Relaxed structures from a DFT study of P on Mo's site at the top of the slip by 1/2[1-11] on (110) in Mo (Im-3m)

They can include metastable forms and reference structures, such as a clean host or a free molecule. Learned potentials proposed many of the starting structures, and made any amorphous part.

A guest at one site (Mo119P), relaxed in r2SCAN with the slip held:
120
Lattice="7.2765 -5.1453 0 1.8191 10.2905 0 0.4548 -1.2863 22.4573" pbc="T T T"
Mo 5.456 -3.858 1.03
Mo 1.82 -1.286 1.031
Mo 4.549 -1.288 1.032
Mo 7.276 -1.287 1.029
Mo 0.91 1.287 1.032
Mo 3.638 1.286 1.03
Mo 6.366 1.287 1.032
Mo 2.729 3.859 1.031
Mo 5.457 3.859 1.029
Mo 8.188 3.859 1.032
Mo 1.819 6.433 1.026
Mo 4.548 6.431 1.034
Mo 7.277 -5.145 3.261
Mo 3.639 -2.57 3.266
Mo 6.367 -2.572 3.264
Mo 2.729 -0.001 3.264
Mo 5.457 0 3.265
Mo 8.186 -0.002 3.265
Mo 1.819 2.573 3.261
Mo 4.546 2.572 3.265
Mo 7.277 2.572 3.259
Mo 3.637 5.148 3.26
Mo 6.37 5.144 3.265
Mo 2.727 7.719 3.266
Mo 5.459 -3.864 5.497
Mo 1.818 -1.287 5.494
Mo 4.549 -1.287 5.513
Mo 7.276 -1.287 5.494
Mo 0.91 1.286 5.496
Mo 3.637 1.29 5.496
Mo 6.368 1.288 5.494
Mo 2.73 3.861 5.493
Mo 5.457 3.859 5.496
Mo 8.184 3.858 5.495
Mo 1.819 6.432 5.497
Mo 4.547 6.43 5.495
Mo 7.294 -5.146 7.738
Mo 3.635 -2.578 7.722
Mo 6.365 -2.57 7.721
Mo 2.733 -0.002 7.719
Mo 5.461 0.003 7.723
Mo 8.183 0.002 7.719
Mo 1.802 2.572 7.736
Mo 4.552 2.572 7.721
Mo 7.278 2.576 7.717
Mo 3.634 5.143 7.717
Mo 6.362 5.147 7.722
Mo 2.732 7.718 7.72
P 0.917 1.29 9.814
Mo 5.5 -3.862 9.92
Mo 1.807 -1.269 9.936
Mo 4.548 -1.289 9.929
Mo 7.289 -1.306 9.936
Mo 3.6 1.285 9.915
Mo 6.38 1.272 9.932
Mo 8.178 3.84 9.94
Mo 2.734 3.877 9.939
Mo 5.454 3.863 9.949
Mo 1.817 6.431 9.946
Mo 4.531 6.449 9.935
Mo 6.874 -3.805 12.217
Mo 2.217 1.237 12.218
Mo 3.182 -1.299 12.347
Mo 5.912 -1.27 12.345
Mo 4.981 1.302 12.333
Mo 5.935 6.414 12.334
Mo 7.715 1.287 12.359
Mo 1.384 3.928 12.39
Mo 4.091 3.852 12.369
Mo 6.827 3.86 12.37
Mo 3.202 6.428 12.36
Mo 2.254 8.936 12.39
Mo 5.023 -2.588 14.542
Mo 7.734 -2.581 14.542
Mo 1.362 0.009 14.543
Mo 4.072 0.014 14.541
Mo 6.806 0.007 14.575
Mo 3.172 2.571 14.553
Mo 5.91 2.573 14.574
Mo 8.646 2.567 14.579
Mo 5.004 5.145 14.575
Mo 7.743 5.147 14.551
Mo 2.271 5.151 14.578
Mo 4.108 7.712 14.574
Mo 6.826 -3.858 16.782
Mo 3.189 -1.286 16.78
Mo 5.906 -1.287 16.778
Mo 2.269 1.287 16.781
Mo 4.995 1.291 16.791
Mo 7.728 1.285 16.798
Mo 1.363 3.856 16.786
Mo 4.093 3.859 16.794
Mo 6.825 3.859 16.794
Mo 3.185 6.432 16.799
Mo 5.919 6.427 16.79
Mo 2.276 9.007 16.786
Mo 5.004 -2.572 19.021
Mo 7.728 -2.573 19.019
Mo 1.367 -0.001 19.021
Mo 4.093 -0.001 19.02
Mo 6.823 -0.002 19.02
Mo 3.181 2.573 19.023
Mo 5.909 2.572 19.024
Mo 8.64 2.573 19.026
Mo 2.274 5.146 19.026
Mo 5.005 5.146 19.025
Mo 7.733 5.145 19.022
Mo 4.093 7.72 19.019
Mo 6.823 -3.858 21.253
Mo 3.184 -1.287 21.254
Mo 5.911 -1.286 21.252
Mo 2.273 1.286 21.252
Mo 5.003 1.286 21.253
Mo 7.73 1.288 21.254
Mo 1.363 3.858 21.255
Mo 4.092 3.858 21.255
Mo 6.822 3.859 21.257
Mo 3.186 6.431 21.256
Mo 5.912 6.433 21.252
Mo 2.274 9.005 21.254

A guest at one site (Mo119P), relaxed in r2SCAN with the slip held:
120
Lattice="7.2765 -5.1453 0 1.8191 10.2905 0 0.4548 -1.2863 22.4573" pbc="T T T"
Mo 5.456 -3.859 1.034
Mo 1.821 -1.287 1.032
Mo 4.547 -1.289 1.033
Mo 7.279 -1.289 1.034
Mo 0.909 1.286 1.034
Mo 3.636 1.287 1.035
Mo 6.365 1.285 1.027
Mo 2.73 3.861 1.026
Mo 5.46 3.858 1.034
Mo 8.186 3.86 1.034
Mo 1.817 6.435 1.036
Mo 4.548 6.434 1.034
Mo 7.277 -5.146 3.261
Mo 3.639 -2.572 3.283
Mo 6.365 -2.573 3.261
Mo 2.73 0 3.259
Mo 5.461 0.004 3.261
Mo 8.186 -0.001 3.261
Mo 1.816 2.569 3.268
Mo 4.548 2.573 3.262
Mo 7.279 2.577 3.268
Mo 3.636 5.142 3.261
Mo 6.366 5.145 3.26
Mo 2.73 7.717 3.261
Mo 5.465 -3.862 5.502
Mo 1.813 -1.284 5.502
Mo 4.55 -1.283 5.492
Mo 7.275 -1.284 5.491
Mo 0.908 1.28 5.489
Mo 3.641 1.282 5.491
Mo 6.363 1.283 5.486
Mo 2.732 3.863 5.485
Mo 5.454 3.864 5.491
Mo 8.189 3.865 5.492
Mo 1.821 6.429 5.49
Mo 4.545 6.429 5.493
P 7.278 -5.145 7.71
Mo 3.638 -2.574 7.71
Mo 6.366 -2.574 7.7
Mo 2.722 -0.001 7.703
Mo 5.463 0.005 7.712
Mo 8.187 0 7.712
Mo 1.819 2.582 7.699
Mo 4.547 2.573 7.71
Mo 7.277 2.565 7.698
Mo 3.632 5.14 7.713
Mo 6.374 5.145 7.703
Mo 2.728 7.719 7.7
Mo 5.44 -3.893 9.907
Mo 1.834 -1.255 9.905
Mo 4.546 -1.298 9.924
Mo 7.266 -1.298 9.919
Mo 0.882 1.291 9.892
Mo 3.633 1.289 9.916
Mo 6.368 1.294 9.936
Mo 2.73 3.853 9.94
Mo 5.462 3.85 9.917
Mo 8.218 3.864 9.895
Mo 1.826 6.443 9.92
Mo 4.548 6.441 9.927
Mo 6.839 -3.856 12.335
Mo 3.157 -1.291 12.332
Mo 5.914 -1.274 12.348
Mo 2.267 1.283 12.331
Mo 4.998 1.278 12.35
Mo 6.83 3.862 12.328
Mo 3.181 6.421 12.349
Mo 5.941 6.443 12.334
Mo 2.254 8.996 12.341
Mo 7.73 1.282 12.358
Mo 1.364 3.859 12.355
Mo 4.099 3.87 12.353
Mo 5.002 -2.571 14.564
Mo 7.731 -2.573 14.566
Mo 1.366 -0.002 14.562
Mo 4.091 0.003 14.57
Mo 6.822 0.003 14.574
Mo 3.183 2.57 14.568
Mo 5.912 2.576 14.57
Mo 8.643 2.574 14.567
Mo 2.274 5.143 14.575
Mo 5.003 5.141 14.569
Mo 7.729 5.149 14.565
Mo 4.095 7.715 14.567
Mo 6.821 -3.86 16.79
Mo 3.183 -1.286 16.791
Mo 5.912 -1.287 16.795
Mo 2.273 1.287 16.794
Mo 5.001 1.286 16.794
Mo 7.731 1.287 16.796
Mo 1.365 3.857 16.794
Mo 4.095 3.858 16.796
Mo 6.822 3.858 16.791
Mo 3.184 6.432 16.792
Mo 5.911 6.433 16.794
Mo 2.274 9.005 16.793
Mo 5.003 -2.573 19.024
Mo 7.731 -2.572 19.029
Mo 1.365 -0.001 19.025
Mo 4.094 0 19.027
Mo 6.822 0 19.024
Mo 3.183 2.571 19.026
Mo 5.911 2.574 19.029
Mo 8.639 2.572 19.027
Mo 2.275 5.144 19.028
Mo 5.003 5.145 19.024
Mo 7.732 5.147 19.026
Mo 4.092 7.718 19.027
Mo 6.822 -3.86 21.257
Mo 3.183 -1.287 21.257
Mo 5.913 -1.286 21.26
Mo 2.274 1.286 21.258
Mo 5.003 1.285 21.252
Mo 7.732 1.287 21.258
Mo 1.364 3.859 21.251
Mo 4.093 3.86 21.261
Mo 6.821 3.859 21.258
Mo 3.183 6.431 21.256
Mo 5.913 6.432 21.259
Mo 2.274 9.006 21.259

A guest at one site (Mo119P), relaxed in r2SCAN with the slip held:
120
Lattice="7.2765 -5.1453 0 1.8191 10.2905 0 0.4548 -1.2863 22.4573" pbc="T T T"
Mo 5.455 -3.859 1.031
Mo 1.82 -1.286 1.032
Mo 7.275 -1.287 1.033
Mo 0.911 1.286 1.032
Mo 3.64 1.287 1.031
Mo 6.371 1.29 1.033
Mo 2.726 3.854 1.038
Mo 5.457 3.86 1.031
Mo 8.189 3.864 1.039
Mo 1.818 6.432 1.032
Mo 4.545 6.428 1.034
Mo 4.548 -1.286 1.055
Mo 7.277 -5.141 3.261
Mo 3.635 -2.575 3.26
Mo 6.379 -2.581 3.27
Mo 2.719 0.006 3.269
Mo 5.461 0.002 3.26
Mo 8.183 0.001 3.262
Mo 1.817 2.568 3.263
Mo 4.551 2.569 3.261
Mo 7.272 2.571 3.256
Mo 3.641 5.149 3.256
Mo 6.363 5.149 3.261
Mo 2.732 7.717 3.262
Mo 5.459 -3.858 5.479
Mo 1.818 -1.276 5.481
Mo 4.549 -1.287 5.483
Mo 7.278 -1.294 5.484
P 0.908 1.286 5.481
Mo 3.636 1.286 5.479
Mo 6.372 1.292 5.481
Mo 2.729 3.856 5.483
Mo 5.457 3.859 5.486
Mo 8.186 3.86 5.484
Mo 1.819 6.431 5.481
Mo 4.543 6.426 5.482
Mo 7.278 -5.135 7.694
Mo 3.634 -2.574 7.694
Mo 6.381 -2.585 7.686
Mo 2.717 0.012 7.687
Mo 5.461 0.002 7.694
Mo 8.18 0.001 7.696
Mo 1.818 2.563 7.695
Mo 4.552 2.567 7.699
Mo 7.276 2.57 7.704
Mo 3.637 5.149 7.705
Mo 6.362 5.151 7.699
Mo 2.735 7.716 7.695
Mo 5.455 -3.859 9.93
Mo 1.822 -1.279 9.914
Mo 4.548 -1.289 9.88
Mo 7.273 -1.292 9.916
Mo 0.912 1.283 9.923
Mo 3.645 1.281 9.929
Mo 6.367 1.288 9.923
Mo 2.724 3.858 9.903
Mo 5.455 3.863 9.918
Mo 8.19 3.863 9.9
Mo 1.817 6.434 9.926
Mo 4.547 6.431 9.923
Mo 3.189 -1.283 12.343
Mo 5.903 -1.288 12.341
Mo 1.363 3.863 12.339
Mo 4.093 3.853 12.343
Mo 6.828 3.862 12.343
Mo 2.276 9.001 12.337
Mo 6.821 -3.855 12.355
Mo 2.273 1.288 12.35
Mo 5.005 1.295 12.359
Mo 7.731 1.281 12.355
Mo 3.184 6.432 12.356
Mo 5.91 6.422 12.357
Mo 5.002 -2.571 14.573
Mo 7.73 -2.573 14.569
Mo 1.365 0 14.572
Mo 4.092 -0.001 14.57
Mo 6.823 -0.003 14.574
Mo 3.182 2.575 14.575
Mo 5.913 2.573 14.574
Mo 8.639 2.574 14.573
Mo 2.275 5.144 14.573
Mo 5.004 5.145 14.575
Mo 7.733 5.144 14.571
Mo 4.093 7.72 14.57
Mo 6.822 -3.858 16.797
Mo 3.183 -1.287 16.798
Mo 5.912 -1.286 16.795
Mo 2.273 1.286 16.797
Mo 5.004 1.287 16.798
Mo 7.733 1.287 16.795
Mo 1.364 3.859 16.799
Mo 4.093 3.857 16.795
Mo 6.821 3.859 16.8
Mo 3.184 6.432 16.798
Mo 5.911 6.431 16.795
Mo 2.274 9.005 16.796
Mo 5.003 -2.572 19.033
Mo 7.731 -2.572 19.03
Mo 1.364 0 19.031
Mo 4.093 -0.001 19.03
Mo 6.822 0 19.033
Mo 3.184 2.572 19.031
Mo 5.912 2.573 19.025
Mo 8.641 2.573 19.031
Mo 2.274 5.146 19.024
Mo 5.002 5.146 19.033
Mo 7.731 5.145 19.029
Mo 4.093 7.718 19.03
Mo 6.821 -3.859 21.262
Mo 3.185 -1.286 21.261
Mo 5.911 -1.289 21.261
Mo 2.273 1.287 21.261
Mo 5 1.286 21.263
Mo 7.73 1.284 21.254
Mo 1.366 3.857 21.263
Mo 4.094 3.861 21.255
Mo 6.825 3.859 21.263
Mo 3.183 6.434 21.264
Mo 5.912 6.435 21.261
Mo 2.274 9.004 21.262

A guest at one site (Mo119P), relaxed in r2SCAN with the slip held:
120
Lattice="7.2765 -5.1453 0 1.8191 10.2905 0 0.4548 -1.2863 22.4573" pbc="T T T"
Mo 5.467 -3.867 1.043
Mo 1.81 -1.279 1.043
Mo 4.55 -1.284 1.034
Mo 7.273 -1.285 1.034
Mo 0.907 1.283 1.035
Mo 3.64 1.284 1.032
Mo 6.363 1.284 1.026
Mo 2.732 3.862 1.027
Mo 5.455 3.862 1.033
Mo 8.19 3.863 1.036
Mo 1.822 6.43 1.033
Mo 4.545 6.43 1.034
P 7.275 -5.146 3.26
Mo 3.638 -2.573 3.254
Mo 6.37 -2.581 3.254
Mo 2.723 -0.001 3.251
Mo 5.461 0.005 3.253
Mo 8.186 0 3.251
Mo 1.819 2.573 3.253
Mo 4.548 2.573 3.253
Mo 7.277 2.573 3.253
Mo 3.633 5.14 3.254
Mo 6.372 5.146 3.251
Mo 2.727 7.725 3.254
Mo 5.468 -3.864 5.468
Mo 1.808 -1.28 5.466
Mo 4.552 -1.285 5.474
Mo 7.273 -1.285 5.474
Mo 0.909 1.282 5.471
Mo 3.64 1.283 5.475
Mo 6.365 1.283 5.48
Mo 2.731 3.862 5.48
Mo 5.456 3.862 5.475
Mo 8.187 3.863 5.47
Mo 1.822 6.43 5.474
Mo 4.545 6.429 5.474
Mo 7.277 -5.145 7.697
Mo 3.638 -2.573 7.674
Mo 6.368 -2.573 7.698
Mo 2.731 0 7.698
Mo 5.458 0.003 7.696
Mo 8.186 0.001 7.698
Mo 1.816 2.57 7.691
Mo 4.548 2.573 7.699
Mo 7.279 2.575 7.691
Mo 3.636 5.142 7.696
Mo 6.365 5.145 7.698
Mo 2.728 7.718 7.697
Mo 5.456 -3.857 9.915
Mo 1.821 -1.291 9.914
Mo 4.549 -1.292 9.917
Mo 7.277 -1.285 9.914
Mo 0.907 1.288 9.917
Mo 3.63 1.29 9.914
Mo 6.364 1.29 9.931
Mo 2.732 3.86 9.93
Mo 5.465 3.856 9.913
Mo 8.189 3.855 9.917
Mo 1.818 6.431 9.915
Mo 4.548 6.435 9.917
Mo 6.823 -3.861 12.349
Mo 3.181 -1.289 12.347
Mo 6.817 3.861 12.347
Mo 3.181 6.43 12.347
Mo 5.912 6.435 12.349
Mo 5.914 -1.284 12.351
Mo 2.28 1.284 12.352
Mo 5.007 1.278 12.355
Mo 7.734 1.289 12.361
Mo 1.363 3.854 12.356
Mo 4.09 3.865 12.356
Mo 2.271 9.011 12.352
Mo 5.003 -2.572 14.572
Mo 7.732 -2.573 14.578
Mo 1.365 -0.002 14.574
Mo 4.094 0 14.577
Mo 6.823 0 14.574
Mo 3.184 2.571 14.574
Mo 5.91 2.574 14.58
Mo 8.639 2.574 14.575
Mo 2.275 5.146 14.58
Mo 5.003 5.145 14.573
Mo 7.731 5.147 14.576
Mo 4.092 7.717 14.575
Mo 6.821 -3.86 16.8
Mo 3.183 -1.287 16.8
Mo 5.913 -1.286 16.804
Mo 2.274 1.286 16.801
Mo 5.003 1.285 16.794
Mo 7.732 1.288 16.801
Mo 1.365 3.857 16.794
Mo 4.093 3.86 16.804
Mo 6.821 3.859 16.799
Mo 3.183 6.432 16.799
Mo 5.912 6.433 16.803
Mo 2.274 9.005 16.802
Mo 5.001 -2.576 19.033
Mo 7.732 -2.575 19.036
Mo 1.364 -0.001 19.034
Mo 4.091 0 19.036
Mo 6.82 -0.001 19.027
Mo 3.184 2.574 19.027
Mo 5.915 2.573 19.036
Mo 8.641 2.573 19.035
Mo 2.273 5.149 19.037
Mo 5.003 5.147 19.034
Mo 7.731 5.145 19.034
Mo 4.095 7.717 19.035
Mo 6.821 -3.858 21.262
Mo 3.185 -1.287 21.26
Mo 5.916 -1.283 21.263
Mo 2.271 1.283 21.267
Mo 5.002 1.286 21.26
Mo 7.734 1.29 21.266
Mo 1.364 3.859 21.26
Mo 4.09 3.856 21.262
Mo 6.821 3.86 21.26
Mo 3.184 6.431 21.262
Mo 5.913 6.431 21.284
Mo 2.274 9.005 21.261

A guest at one site (Mo119P), relaxed in r2SCAN with the slip held:
120
Lattice="7.2765 -5.1453 0 1.8191 10.2905 0 0.4548 -1.2863 22.4573" pbc="T T T"
Mo 5.463 -3.859 1.025
Mo 1.817 -1.28 1.025
Mo 4.548 -1.287 1.026
Mo 7.277 -1.29 1.027
P 0.911 1.288 1.02
Mo 3.633 1.286 1.024
Mo 6.371 1.291 1.025
Mo 2.728 3.858 1.026
Mo 5.456 3.859 1.026
Mo 8.187 3.857 1.026
Mo 1.819 6.431 1.025
Mo 4.545 6.426 1.026
Mo 7.278 -5.141 3.242
Mo 3.636 -2.575 3.245
Mo 6.377 -2.578 3.236
Mo 2.718 0.006 3.235
Mo 5.459 0.002 3.245
Mo 8.182 0.001 3.245
Mo 1.817 2.569 3.24
Mo 4.551 2.569 3.245
Mo 6.365 5.148 3.245
Mo 2.733 7.717 3.244
Mo 7.275 2.569 3.251
Mo 3.64 5.148 3.251
Mo 5.457 -3.859 5.476
Mo 1.818 -1.286 5.475
Mo 4.547 -1.286 5.453
Mo 7.277 -1.285 5.475
Mo 0.909 1.286 5.474
Mo 3.638 1.286 5.475
Mo 6.37 1.291 5.474
Mo 2.725 3.855 5.47
Mo 5.457 3.859 5.476
Mo 8.19 3.862 5.469
Mo 1.819 6.432 5.476
Mo 4.545 6.426 5.474
Mo 7.277 -5.146 7.697
Mo 3.639 -2.569 7.696
Mo 6.366 -2.573 7.696
Mo 2.729 0 7.695
Mo 5.456 -0.002 7.696
Mo 8.187 -0.004 7.694
Mo 1.819 2.573 7.698
Mo 4.544 2.574 7.694
Mo 7.275 2.571 7.705
Mo 3.64 5.147 7.705
Mo 6.371 5.145 7.694
Mo 2.728 7.719 7.695
Mo 5.458 -3.858 9.918
Mo 1.819 -1.286 9.921
Mo 4.547 -1.287 9.915
Mo 7.278 -1.28 9.921
Mo 0.909 1.284 9.919
Mo 3.639 1.286 9.922
Mo 6.365 1.289 9.915
Mo 2.726 3.855 9.922
Mo 5.458 3.862 9.932
Mo 8.186 3.858 9.922
Mo 1.819 6.434 9.932
Mo 4.549 6.425 9.917
Mo 6.822 -3.858 12.354
Mo 3.184 -1.286 12.354
Mo 5.913 -1.289 12.35
Mo 2.273 1.289 12.355
Mo 5.005 1.286 12.354
Mo 7.734 1.284 12.355
Mo 1.365 3.858 12.361
Mo 4.092 3.858 12.355
Mo 6.822 3.86 12.363
Mo 3.183 6.434 12.362
Mo 5.909 6.431 12.35
Mo 2.273 9.006 12.355
Mo 5.003 -2.573 14.581
Mo 7.73 -2.573 14.579
Mo 1.363 0 14.58
Mo 4.094 0 14.577
Mo 6.821 0.001 14.581
Mo 3.184 2.571 14.58
Mo 5.912 2.572 14.574
Mo 8.641 2.573 14.583
Mo 2.275 5.145 14.574
Mo 5.002 5.146 14.583
Mo 7.73 5.146 14.579
Mo 4.093 7.718 14.578
Mo 6.821 -3.859 16.806
Mo 3.185 -1.286 16.805
Mo 5.91 -1.288 16.805
Mo 2.274 1.286 16.803
Mo 5.001 1.286 16.807
Mo 7.73 1.284 16.797
Mo 1.365 3.855 16.806
Mo 4.094 3.861 16.798
Mo 6.824 3.858 16.806
Mo 3.183 6.434 16.808
Mo 5.913 6.434 16.805
Mo 2.274 9.005 16.805
Mo 7.731 -2.571 19.035
Mo 1.365 0 19.035
Mo 4.093 0 19.033
Mo 6.826 0.004 19.035
Mo 3.179 2.568 19.038
Mo 5.912 2.573 19.033
Mo 8.645 2.578 19.04
Mo 2.273 5.145 19.034
Mo 5 5.141 19.036
Mo 7.731 5.146 19.034
Mo 4.093 7.716 19.034
Mo 5.003 -2.573 19.056
Mo 6.832 -3.866 21.272
Mo 3.176 -1.281 21.27
Mo 5.914 -1.283 21.262
Mo 2.27 1.284 21.266
Mo 5.004 1.284 21.261
Mo 7.728 1.284 21.257
Mo 1.362 3.86 21.262
Mo 4.095 3.862 21.256
Mo 6.82 3.862 21.262
Mo 3.188 6.431 21.262
Mo 5.909 6.429 21.263
Mo 2.276 9.006 21.265
